Relaxed structures from a DFT study of an O vacancy near the interface of amorphous SiO2 on amorphous InGaZnO4

They can include metastable forms and reference structures, such as a clean host or a free molecule. Learned potentials proposed many of the starting structures, and made any amorphous part.

A periodic cell (Ga20In20O149Si35Zn20), relaxed in HSE06:
244
Lattice="11 0 0 0 11 0 0 0 26.3236" pbc="T T T"
O 6.859 4.58 0.022
O 4.711 10.357 0.048
Si 9.29 10.115 0.068
O 7.599 10.005 0.179
O 9.735 0.591 0.345
O 6.686 1.934 0.426
Zn 0.464 5.842 0.541
O 1.565 7.531 0.546
Zn 8.838 2.189 0.574
O 4.619 3.816 0.566
Ga 6.238 0.192 0.705
O 2.149 2.531 0.721
O 2.083 10.467 0.844
In 5.398 5.837 0.954
O 9.57 6.095 0.985
O 6.693 7.462 1.101
O 9.998 9.108 1.152
In 8.664 7.629 1.888
Ga 0.922 8.802 1.912
Zn 3.004 3.917 1.978
O 9.068 3.34 2.1
In 1.891 1.062 2.209
O 1.088 4.81 2.162
O 6.006 10.837 2.475
O 4.333 5.471 2.719
Zn 4.585 9.45 2.748
Ga 10.7 3.704 2.819
O 2.7 8.533 2.871
O 10.938 7.589 3.107
O 5.956 2.927 3.179
O 0.7 10.302 3.19
O 0.411 2.078 3.263
O 3.488 0.001 3.384
O 3.111 2.568 3.43
Zn 7.84 2.675 3.389
O 8.134 8.613 3.61
Zn 7.46 10.388 3.75
Zn 3.66 7.056 3.766
Ga 5.572 4.587 3.857
Zn 0.807 6.008 3.862
In 5.045 1.266 4.008
O 7.035 5.689 3.954
O 8.514 0.991 4.086
Ga 2.22 9.918 4.186
O 5.127 8.291 4.299
O 10.383 4.635 4.436
In 10.581 0.753 4.64
In 9.919 8.339 4.78
Zn 6.861 7.484 4.855
O 2.397 6.235 4.96
Ga 2.548 2.229 5.167
O 6.265 10.954 5.256
O 1.633 0.63 5.432
In 8.461 5.037 5.42
O 7.312 3.276 5.538
O 4.793 4.642 5.527
O 9.903 10.121 5.741
O 8.606 7.064 5.831
O 2.573 9.141 5.764
O 4.213 1.822 5.887
Zn 5.091 9.382 5.985
O 0.181 7.345 6.144
In 7.858 1.261 6.184
O 1.9 3.628 6.185
O 9.977 2.029 6.258
Zn 10.937 3.776 6.273
Ga 3.146 5.035 6.284
Ga 1.915 7.63 6.55
Ga 5.765 3.652 6.819
O 6.277 8.05 6.989
O 9.649 4.971 7.208
In 2.013 10.649 7.334
O 6.215 1.919 7.542
O 2.9 6.401 7.472
Ga 10.008 6.826 7.501
O 4.267 10.209 7.536
Ga 4.583 1.028 7.639
Zn 9.954 10.118 7.697
O 6.784 4.902 7.783
O 7.889 10.887 7.896
O 4.114 3.971 7.963
Ga 7.483 8.999 7.982
O 9.212 8.377 8.228
O 2.855 1.355 8.296
Zn 10.257 1.979 8.322
O 1.667 8.78 8.281
O 0.268 0.273 8.37
Zn 5.809 6.579 8.401
Ga 2.554 3.133 8.602
Ga 8.232 3.773 8.59
O 0.739 3.45 8.765
O 0.293 6.413 8.866
Ga 6.953 1.073 9.313
In 2.294 7.027 9.433
O 4.436 7.553 9.463
O 5.146 0.613 9.614
Ga 10.817 4.832 9.62
O 6.839 8.967 9.705
In 4.75 9.545 9.688
O 6.903 2.959 9.832
Zn 5.172 3.94 9.903
O 8.974 4.932 9.887
Zn 0.988 9.609 10.026
O 3.369 3.067 10.357
O 6.141 5.755 10.492
O 3.261 5.701 10.701
O 2.935 10.113 10.739
O 7.806 0.508 10.847
O 10.357 10.247 10.783
In 3.217 1.113 10.98
In 8.437 9.426 10.983
Ga 7.897 5.719 11.194
O 1.435 8.02 11.196
O 0.515 4.956 11.338
Ga 4.716 6.635 11.343
O 9.791 2.423 11.382
Zn 2.364 4.25 11.554
O 8.827 7.24 11.65
Ga 10.617 0.816 11.753
In 7.766 2.47 11.769
O 1.32 1.532 11.915
O 4.768 8.382 12.085
O 5.74 2.405 12.29
In 0.274 6.825 12.436
O 7.666 4.483 12.543
Zn 10.499 3.792 12.559
In 2.745 8.879 12.773
O 7.612 9.383 12.903
O 3.623 1.085 13.063
O 4.591 5.596 13.099
O 9.973 10.981 13.34
Si 5.146 1.47 13.51
O 2.451 4.111 13.492
O 2.236 6.803 13.467
Ga 5.788 9.107 13.54
O 5.942 0.057 13.619
O 10.226 5.456 13.644
Zn 8.524 7.763 13.58
O 10.415 8.323 13.647
Zn 7.938 0.119 13.725
O 1.391 10.075 13.781
In 6.038 4.146 13.876
Si 3.153 5.538 13.933
In 1.905 1.995 13.959
O 8.25 2.004 13.993
O 10.87 2.642 14.093
Si 10.845 9.817 14.108
O 6.643 7.665 14.45
O 4.118 9.17 14.53
O 5.192 2.475 14.744
Si 9.496 2.472 14.941
Si 9.774 5.374 15.193
O 8.675 6.569 15.428
O 9.109 3.943 15.515
O 6.404 5.201 15.535
O 3.455 5.585 15.517
Si 7.021 6.638 15.654
O 10.317 9.947 15.655
O 2.14 1.918 15.93
O 0.056 5.606 16.128
Si 4.095 9.643 16.094
O 9.773 1.474 16.176
O 5.396 10.579 16.285
O 2.771 10.436 16.534
O 7.903 10.748 16.497
Si 9.514 10.948 16.631
Si 3.606 5.074 17.044
Si 2.492 0.936 17.123
O 4.397 3.692 17.089
O 6.696 7.285 17.093
O 4.296 8.408 17.099
Si 6.518 0.162 17.265
O 6.321 1.756 17.441
Si 0.582 5.464 17.635
O 2.103 4.927 17.652
Si 5.301 7.437 17.9
O 3.795 1.364 18.004
Si 4.958 2.481 17.966
O 4.465 6.067 17.999
O 1.289 0.888 18.2
O 9.965 10.701 18.151
O 0.525 6.956 18.27
O 10.601 4.495 18.485
O 6.459 10.496 18.738
Si 10.942 0.661 19.02
O 10.101 2.019 19.259
O 5.758 8.039 19.343
O 5.312 3.044 19.45
O 2.551 8.075 19.581
Si 10.343 3.525 19.749
Si 1.107 7.354 19.708
Si 5.845 9.573 19.902
O 4.306 9.914 20.293
O 0.284 10.998 20.442
O 3.101 4.014 20.482
O 0.127 8.373 20.488
O 1.294 6.007 20.565
O 0.638 3.493 20.704
Si 4.679 3.821 20.695
O 9.087 4.036 20.654
Si 3.296 8.785 20.835
O 5.273 5.32 20.887
Si 1.74 4.57 21.115
Si 0.589 9.693 21.319
O 6.668 9.779 21.267
O 4.015 7.618 21.71
O 2.156 9.534 21.7
O 4.93 2.983 22.051
Si 4.992 6.385 22.067
Si 8.793 3.951 22.24
O 6.435 6.972 22.44
O 7.512 3.026 22.534
O 1.875 4.753 22.709
O 10.807 9.802 22.708
O 8.865 8.043 22.812
Si 6.732 10.369 22.787
O 6.056 0.831 22.92
O 8.517 5.419 22.905
Si 6.089 2.429 23.019
O 10.126 3.431 22.988
O 8.318 10.609 23.063
Si 7.84 6.866 23.182
O 4.338 5.563 23.328
Si 9.405 9.47 23.384
Si 2.893 5.074 23.906
O 6.092 9.371 23.86
O 5.766 2.913 24.535
Si 10.531 3.481 24.556
O 0.692 2.396 24.832
O 2.939 3.703 24.781
O 2.366 6.353 24.77
O 7.593 6.893 24.795
O 9.637 9.412 24.973
O 2.917 0.933 25.12
O 10.863 4.971 25.146
O 2.806 9.109 25.096
O 9.097 3.225 25.306
Si 2.202 2.389 25.429
In 6.222 8.442 25.628
In 8.687 5.293 25.68
Si 2.758 7.603 25.731
Si 3.116 10.504 25.907
Si 5.924 3.253 26.106
O 4.313 7.318 26.206

A periodic cell (Ga20In20O149Si35Zn20), relaxed in HSE06:
244
Lattice="11 0 0 0 11 0 0 0 26.3236" pbc="T T T"
O 6.884 4.563 0.01
Si 9.314 10.077 0.075
O 7.624 9.984 0.172
O 9.776 0.55 0.352
O 6.718 1.914 0.413
Zn 8.875 2.153 0.528
O 4.644 3.788 0.55
O 1.572 7.511 0.535
Zn 0.462 5.817 0.567
Ga 6.266 0.171 0.68
O 2.157 2.51 0.694
O 2.144 10.457 0.803
In 5.419 5.815 0.945
O 9.561 6.059 0.986
O 6.699 7.452 1.112
O 10.003 9.063 1.161
Zn 3.007 3.899 1.942
In 8.667 7.598 1.905
Ga 0.927 8.742 1.924
O 9.1 3.251 2.096
In 1.885 1.021 2.17
O 1.085 4.771 2.177
O 6.011 10.804 2.445
O 4.35 5.432 2.7
Zn 4.575 9.411 2.735
Ga 10.71 3.658 2.84
O 2.699 8.493 2.873
O 10.945 7.521 3.099
O 0.731 10.286 3.118
O 6.016 2.898 3.174
O 0.453 2.048 3.301
Zn 7.872 2.532 3.337
O 3.486 10.964 3.35
O 3.148 2.546 3.38
O 8.162 8.583 3.65
Zn 3.666 7.013 3.752
Zn 7.39 10.318 3.785
In 5.029 1.248 3.924
Ga 5.57 4.543 3.853
Zn 0.793 5.946 3.92
O 7.047 5.625 3.965
O 8.526 0.88 4.137
Ga 2.209 9.9 4.18
O 5.145 8.245 4.269
O 10.354 4.561 4.462
In 10.602 0.702 4.652
In 9.95 8.241 4.795
O 2.416 6.197 4.949
Zn 6.856 7.416 4.874
Ga 2.549 2.248 5.107
O 6.159 10.947 5.231
O 1.705 0.624 5.38
In 8.431 4.959 5.435
O 4.782 4.643 5.515
O 7.236 3.195 5.644
O 10.508 9.937 5.736
O 4.271 1.921 5.81
O 8.605 7.005 5.832
O 2.612 9.105 5.753
Zn 5.037 9.292 5.977
O 0.201 7.138 6.121
In 7.799 1.222 6.218
O 1.875 3.607 6.156
O 9.961 1.941 6.287
Zn 10.906 3.691 6.345
Ga 3.135 5.014 6.29
Ga 1.901 7.603 6.548
Ga 5.692 3.61 6.827
O 6.235 7.939 6.96
O 9.57 4.883 7.237
In 1.864 10.588 7.269
Ga 4.495 0.967 7.415
O 8.101 10.594 7.442
O 2.932 6.398 7.468
Ga 10.019 6.72 7.512
Zn 9.974 9.98 7.626
O 4.322 10.165 7.564
O 6.125 1.796 7.705
O 6.696 4.878 7.787
O 4.011 3.909 7.921
Ga 7.498 8.902 7.875
O 2.8 1.284 8.092
O 1.607 8.725 8.239
O 9.209 8.232 8.251
O 0.206 0.18 8.444
Zn 10.116 1.858 8.356
Ga 2.439 3.009 8.531
Zn 5.812 6.61 8.45
Ga 8.121 3.786 8.612
O 0.619 3.339 8.689
O 0.333 6.276 8.837
In 2.291 6.965 9.427
O 4.361 7.596 9.503
Ga 6.501 1.4 9.564
Ga 10.794 4.729 9.625
O 6.808 9.109 9.583
In 4.675 9.578 9.696
O 4.894 0.62 9.909
Zn 4.866 4.122 9.851
O 8.962 4.875 9.922
O 6.639 3.219 9.951
Zn 0.915 9.607 10.01
O 3.153 2.974 10.295
O 6.276 6.073 10.463
O 3.487 5.538 10.589
O 7.736 0.711 10.691
O 2.789 10.08 10.792
In 8.342 9.646 10.859
O 10.313 10.283 10.871
In 3.139 1.075 11.104
O 1.39 7.941 11.126
Ga 7.945 5.789 11.201
O 0.54 4.936 11.316
Ga 4.772 6.705 11.346
O 9.794 2.437 11.451
Zn 2.37 4.253 11.536
O 8.971 7.24 11.664
In 7.779 2.602 11.81
Ga 10.608 0.83 11.864
O 1.289 1.552 12.048
O 4.738 8.448 12.083
O 5.766 2.409 12.355
In 0.124 6.859 12.355
Zn 10.588 3.789 12.605
O 7.619 4.58 12.562
In 2.686 8.863 12.752
O 7.562 9.475 12.771
O 4.585 5.67 13.087
O 3.628 1.116 13.155
O 2.204 6.814 13.41
O 9.942 10.993 13.435
O 2.476 4.135 13.473
Zn 8.505 7.891 13.503
Ga 5.756 9.171 13.532
Si 5.157 1.508 13.58
O 10.242 5.449 13.65
O 5.953 0.094 13.719
O 10.397 8.336 13.711
Zn 7.932 0.151 13.786
O 1.373 10.07 13.793
In 6.01 4.207 13.894
Si 3.139 5.585 13.913
In 1.923 2.056 14.049
O 8.256 2.054 14.009
O 10.88 2.669 14.166
Si 10.84 9.82 14.171
O 6.705 7.776 14.423
O 4.099 9.188 14.535
O 5.189 2.539 14.793
Si 9.487 2.514 14.984
Si 9.774 5.414 15.195
O 8.684 6.609 15.434
O 9.099 3.989 15.544
O 6.369 5.314 15.516
O 3.443 5.607 15.498
Si 7.043 6.725 15.633
O 10.356 9.973 15.728
O 2.119 1.984 16.018
O 0.063 5.642 16.125
Si 4.075 9.665 16.097
O 9.746 1.507 16.217
O 5.386 10.582 16.31
O 2.763 10.485 16.53
O 7.902 10.758 16.483
Si 9.511 10.975 16.666
Si 3.616 5.099 17.028
O 4.399 3.712 17.09
O 6.689 7.388 17.059
O 4.252 8.431 17.108
Si 2.487 0.962 17.172
Si 6.521 0.172 17.266
O 6.321 1.768 17.429
O 2.117 4.961 17.646
Si 0.595 5.498 17.628
Si 5.296 7.478 17.881
O 3.801 1.387 18.038
Si 4.967 2.502 17.965
O 4.493 6.088 17.97
O 9.932 10.736 18.195
O 1.291 0.87 18.253
O 0.55 6.987 18.271
O 10.613 4.528 18.479
O 6.488 10.515 18.743
Si 10.928 0.681 19.059
O 10.105 2.054 19.272
O 5.759 8.059 19.331
O 5.347 3.069 19.439
O 2.584 8.105 19.583
Si 10.354 3.563 19.745
Si 1.143 7.377 19.706
Si 5.873 9.586 19.902
O 4.343 9.941 20.311
O 0.251 0.021 20.488
O 3.12 4 20.475
O 0.16 8.39 20.492
O 1.344 6.027 20.555
O 0.653 3.521 20.692
Si 4.701 3.831 20.687
O 9.105 4.085 20.655
Si 3.324 8.814 20.841
O 5.27 5.339 20.874
Si 1.768 4.582 21.103
Si 0.607 9.707 21.334
O 6.715 9.771 21.259
O 4.035 7.642 21.72
O 2.182 9.574 21.694
O 4.966 2.99 22.039
Si 5.005 6.399 22.061
Si 8.816 3.959 22.239
O 6.458 6.967 22.423
O 7.546 3.014 22.514
O 1.9 4.756 22.698
O 10.844 9.776 22.734
O 8.888 8.028 22.813
Si 6.769 10.358 22.78
O 6.091 0.822 22.899
O 8.523 5.407 22.945
Si 6.122 2.421 23.001
O 10.156 3.441 22.973
O 8.354 10.596 23.07
Si 7.848 6.866 23.189
O 4.359 5.569 23.322
Si 9.433 9.449 23.394
O 6.127 9.357 23.847
Si 2.916 5.068 23.896
O 5.802 2.897 24.52
Si 10.559 3.474 24.541
O 0.719 2.384 24.802
O 2.966 3.691 24.762
O 2.384 6.338 24.766
O 7.592 6.895 24.8
O 9.661 9.375 24.982
O 2.955 0.924 25.081
O 2.835 9.086 25.07
O 10.885 4.957 25.151
O 9.122 3.207 25.282
Si 2.229 2.373 25.401
In 6.223 8.437 25.628
In 8.705 5.283 25.652
Si 2.771 7.588 25.726
Si 3.156 10.491 25.863
Si 5.953 3.234 26.091
O 4.324 7.303 26.212
O 4.759 10.337 26.308

A periodic cell (Ga20In20O149Si35Zn20, charge +1, net moment 1 μB), relaxed in HSE06:
244
Lattice="11 0 0 0 11 0 0 0 26.3236" pbc="T T T"
O 6.847 4.572 0.013
Si 9.285 10.081 0.073
O 4.689 10.341 0.071
O 7.593 9.992 0.171
O 9.758 0.544 0.388
O 6.703 1.917 0.413
Zn 8.853 2.146 0.465
O 1.524 7.508 0.521
O 4.622 3.764 0.57
Zn 0.425 5.822 0.55
Ga 6.232 0.177 0.698
O 2.097 2.528 0.734
O 2.055 10.457 0.845
In 5.357 5.824 0.907
O 9.526 6.062 0.994
O 6.636 7.466 1.094
O 9.964 9.059 1.164
In 8.598 7.594 1.885
Ga 0.867 8.759 1.891
O 9.097 3.263 2.033
Zn 2.985 3.884 1.968
In 1.847 1.033 2.212
O 1.047 4.775 2.188
O 6.001 10.847 2.477
O 4.277 5.444 2.669
Zn 4.568 9.433 2.69
Ga 10.683 3.648 2.822
O 2.657 8.483 2.828
O 10.914 7.545 3.113
Zn 7.832 2.537 3.216
O 5.983 2.893 3.214
O 0.663 10.272 3.199
O 0.422 2.061 3.377
O 3.11 2.521 3.43
O 3.451 10.953 3.386
O 8.109 8.578 3.643
Zn 3.632 7.025 3.743
Ga 5.525 4.57 3.791
Zn 7.436 10.366 3.751
O 6.973 5.7 3.901
Zn 0.78 5.963 3.853
In 4.975 1.261 4.006
O 8.518 0.982 4.142
Ga 2.198 9.826 4.135
O 5.083 8.286 4.256
O 10.284 4.579 4.449
In 10.564 0.679 4.69
Zn 6.814 7.485 4.845
In 9.903 8.263 4.789
O 2.358 6.212 4.962
Ga 2.461 2.197 5.155
O 6.223 10.959 5.239
In 8.357 4.983 5.318
O 4.727 4.591 5.433
O 1.571 0.598 5.513
O 7.252 3.263 5.71
O 2.567 9.071 5.722
O 9.883 10.044 5.76
O 4.124 1.771 5.917
O 8.607 6.96 5.866
Zn 5.052 9.423 5.928
O 1.724 3.628 6.061
O 0.168 7.213 6.145
In 7.76 1.219 6.192
Zn 10.78 3.717 6.213
Ga 3.078 4.944 6.242
O 9.92 1.943 6.502
Ga 1.923 7.543 6.52
Ga 5.628 3.613 6.793
O 6.229 8.099 6.906
O 9.358 4.803 7.343
In 2.109 10.5 7.307
O 3.148 6.439 7.402
Ga 9.94 6.747 7.475
O 6.14 1.905 7.595
O 4.254 10.189 7.558
Ga 4.522 1.011 7.686
O 3.906 3.934 7.729
O 6.438 5.076 7.732
Zn 9.888 10.034 7.695
O 7.882 10.865 7.916
Zn 5.227 6.661 7.961
Ga 7.426 8.926 8.026
Zn 10.898 1.76 8.189
O 9.159 8.286 8.244
O 1.682 8.631 8.233
O 2.797 1.314 8.432
O 0.376 10.968 8.415
Ga 7.898 4.386 8.597
Ga 2.615 3.137 8.701
O 0.331 6.234 8.718
O 0.757 3.356 8.867
Ga 6.952 1.051 9.297
In 2.276 6.991 9.425
O 4.441 7.552 9.509
O 5.145 0.61 9.663
O 7.179 2.99 9.68
Ga 10.798 4.778 9.661
O 6.86 9.001 9.765
In 4.794 9.529 9.846
O 8.96 5.05 9.948
Zn 0.974 9.589 10
O 3.477 3.1 10.398
Zn 5.389 3.735 10.524
O 6.171 5.598 10.731
O 3.228 5.735 10.74
O 7.829 0.553 10.836
O 2.922 10.079 10.773
O 10.365 10.271 10.814
In 3.171 1.096 10.914
In 8.451 9.479 11.043
O 1.399 8.013 11.163
O 9.892 2.466 11.335
O 0.519 4.979 11.342
Ga 4.738 6.632 11.312
Ga 7.928 5.773 11.358
Zn 2.375 4.265 11.577
O 8.856 7.292 11.742
Ga 10.658 0.832 11.778
In 7.903 2.461 11.78
O 1.346 1.572 11.906
O 5.801 2.472 12.087
O 4.816 8.408 12.057
In 0.281 6.861 12.46
Zn 10.553 3.821 12.598
O 7.785 4.448 12.63
In 2.756 8.889 12.758
O 3.665 1.208 12.973
O 7.649 9.439 12.976
O 4.614 5.612 13.12
O 10.001 0.024 13.363
Si 5.197 1.561 13.36
O 5.964 0.142 13.5
O 2.449 4.149 13.506
O 2.265 6.84 13.463
Ga 5.813 9.145 13.534
O 10.259 5.494 13.665
Zn 8.581 7.846 13.672
O 10.475 8.373 13.689
O 1.436 10.141 13.764
Zn 7.942 0.147 13.864
In 6.137 4.283 13.943
Si 3.172 5.568 13.945
In 1.949 2.018 13.958
O 8.296 2.032 13.993
O 10.906 2.663 14.105
Si 10.896 9.875 14.127
O 6.667 7.697 14.475
O 4.149 9.214 14.498
O 5.298 2.562 14.591
Si 9.532 2.511 14.957
Si 9.813 5.417 15.217
O 9.136 3.986 15.516
O 3.475 5.619 15.524
O 8.718 6.622 15.456
O 6.448 5.271 15.633
Si 7.067 6.713 15.708
O 10.379 10.006 15.675
O 2.189 1.939 15.922
O 0.103 5.638 16.134
Si 4.127 9.668 16.074
O 9.796 1.522 16.197
O 5.439 10.6 16.233
O 7.932 10.789 16.447
O 2.806 10.459 16.52
Si 9.547 10.991 16.643
Si 3.639 5.095 17.047
Si 2.514 0.953 17.122
O 4.426 3.704 17.057
O 6.745 7.376 17.134
O 4.329 8.431 17.073
Si 6.54 0.181 17.241
O 6.332 1.774 17.414
Si 0.623 5.492 17.647
O 2.141 4.943 17.662
Si 5.322 7.476 17.91
O 3.814 1.385 18.006
Si 4.978 2.504 17.961
O 4.512 6.088 17.986
O 1.294 0.893 18.176
O 9.957 10.732 18.167
O 0.574 6.984 18.277
O 10.62 4.527 18.474
O 6.474 10.501 18.706
Si 10.957 0.687 19.025
O 10.117 2.048 19.245
O 5.34 3.079 19.434
O 5.748 8.069 19.36
O 2.589 8.112 19.592
Si 10.352 3.555 19.735
Si 1.149 7.381 19.719
Si 5.865 9.606 19.902
O 4.335 9.959 20.314
O 0.301 0.026 20.444
O 3.111 4.004 20.456
O 0.16 8.395 20.494
O 9.093 4.068 20.635
O 1.343 6.029 20.568
O 0.647 3.518 20.686
Si 4.69 3.842 20.683
O 5.254 5.351 20.881
Si 3.322 8.827 20.853
Si 1.762 4.576 21.1
Si 0.608 9.72 21.325
O 6.711 9.808 21.252
O 4.027 7.656 21.735
O 2.175 9.577 21.708
O 4.948 3.004 22.036
Si 4.99 6.407 22.073
Si 8.803 3.97 22.221
O 6.442 6.981 22.434
O 7.528 3.037 22.515
O 1.896 4.725 22.697
O 10.814 9.82 22.707
O 8.873 8.052 22.81
Si 6.744 10.382 22.781
O 6.068 0.844 22.898
O 8.521 5.427 22.913
Si 6.104 2.441 22.999
O 10.147 3.454 22.955
O 8.325 10.616 23.093
Si 7.845 6.878 23.178
O 4.341 5.575 23.334
Si 9.417 9.474 23.388
O 6.078 9.389 23.845
Si 2.893 5.075 23.899
O 5.776 2.909 24.521
Si 10.533 3.489 24.525
O 2.337 6.362 24.733
O 0.686 2.399 24.82
O 2.929 3.719 24.805
O 7.587 6.904 24.792
O 9.655 9.398 24.978
O 2.914 0.942 25.143
O 10.849 4.968 25.148
O 2.779 9.114 25.096
O 9.083 3.219 25.244
Si 2.189 2.396 25.436
In 6.194 8.438 25.602
In 8.672 5.286 25.653
Si 2.721 7.598 25.708
Si 3.095 10.501 25.913
Si 5.928 3.234 26.092
O 4.279 7.309 26.178
